Relaxed crystal structures

Ca4Zr4SnGe7O28 (P1), relaxed in r2SCAN:
{"group": "P1", "cell": {"a": 8.022, "b": 7.879, "c": 10.909, "alpha": 73.79, "beta": 73.38, "gamma": 67.58}, "sites": [["Ca", "1a", 0.2505, 0.2495, 0.25], ["Ca", "1a", 0.4766, 0.487, 0.501], ["Ca", "1a", 0.7463, 0.7634, 0.7449], ["Ca", "1a", -0.0058, 1.0015, -0.0122], ["Zr", "1a", 0.8622, 0.6827, 0.2532], ["Zr", "1a", 0.1169, 0.901, 0.5031], ["Zr", "1a", 0.3558, 0.1521, 0.7558], ["Zr", "1a", 0.6141, 0.4092, -0.0073], ["Sn", "1a", 0.8067, 0.2703, 0.2717], ["Ge", "1a", 0.5329, 1.0081, 0.463], ["Ge", "1a", 0.041, 0.4817, 0.5333], ["Ge", "1a", 0.7764, 0.226, 0.7087], ["Ge", "1a", 0.2999, 0.7243, 0.7857], ["Ge", "1a", 0.0286, 0.4682, 0.9692], ["Ge", "1a", 0.5478, 0.9895, 0.0349], ["Ge", "1a", 0.2924, 0.7299, 0.2121], ["O", "1a", 0.5766, 0.2212, 0.3897], ["O", "1a", 0.2753, 0.7057, 0.3784], ["O", "1a", 0.0617, 0.4851, 0.369], ["O", "1a", 1.0125, 0.0998, 0.3532], ["O", "1a", 0.7066, 0.8383, 0.3828], ["O", "1a", 0.0789, 0.7921, 0.1702], ["O", "1a", 0.9773, 0.7044, 0.5684], ["O", "1a", 0.8399, 0.423, 0.6167], ["O", "1a", 0.5314, 0.9633, 0.628], ["O", "1a", 0.3035, 0.7175, 0.6276], ["O", "1a", 0.2349, 0.3394, 0.6017], ["O", "1a", 0.914, 0.0187, 0.6525], ["O", "1a", 0.3184, 0.0379, 0.4358], ["O", "1a", 0.2242, 0.9544, 0.8105], ["O", "1a", 0.1164, 0.6562, 0.8994], ["O", "1a", 0.7803, 0.2093, 0.8697], ["O", "1a", 0.5487, 0.9761, 0.8783], ["O", "1a", 0.5079, 0.6011, 0.8372], ["O", "1a", 0.1644, 0.2661, 0.907], ["O", "1a", 0.5499, 0.2909, 0.6884], ["O", "1a", 0.469, 0.2213, 0.0589], ["O", "1a", 0.3586, 0.9318, 0.1449], ["O", "1a", 0.0056, 0.4352, 0.1399], ["O", "1a", 0.8034, 0.2248, 0.108], ["O", "1a", 0.7542, 0.8559, 0.0894], ["O", "1a", 0.4398, 0.5345, 0.1453], ["O", "1a", 0.8129, 0.5481, 0.9284], ["O", "1a", 0.7041, 0.5133, 0.3252]]}
